Relaxed crystal structures

In2SnTe (I-42d), relaxed in HSE06:
{"group": "I-42d", "cell": {"a": 6.606, "c": 13.392}, "sites": [["In", "8d", 0.2299, 0.25, 0.125], ["Sn", "4a", 0, 0, 0], ["Te", "4b", 0, 0, 0.5]]}

In2BiP (I-42d), relaxed in HSE06:
{"group": "I-42d", "cell": {"a": 6.347, "c": 12.446}, "sites": [["In", "8d", 0.2922, 0.25, 0.125], ["Bi", "4a", 0, 0, 0], ["P", "4b", 0, 0, 0.5]]}

In2SnSe (I-42d), relaxed in HSE06:
{"group": "I-42d", "cell": {"a": 6.381, "c": 13.019}, "sites": [["In", "8d", 0.2517, 0.25, 0.125], ["Sn", "4a", 0, 0, 0], ["Se", "4b", 0, 0, 0.5]]}

KInSe2 (I-42d), relaxed in HSE06:
{"group": "I-42d", "cell": {"a": 7.496, "c": 9.539}, "sites": [["K", "4a", 0, 0, 0], ["In", "4b", 0, 0, 0.5], ["Se", "8d", 0.3219, 0.25, 0.125]]}

KInSe2 (Fdd2), relaxed in HSE06:
{"group": "Fdd2", "cell": {"a": 11.075, "b": 9.852, "c": 9.673}, "sites": [["K", "8a", 0, 0, 0], ["In", "8a", 0, 0, 0.4455], ["Se", "16b", 0.2874, 0.9701, 0.0532]]}
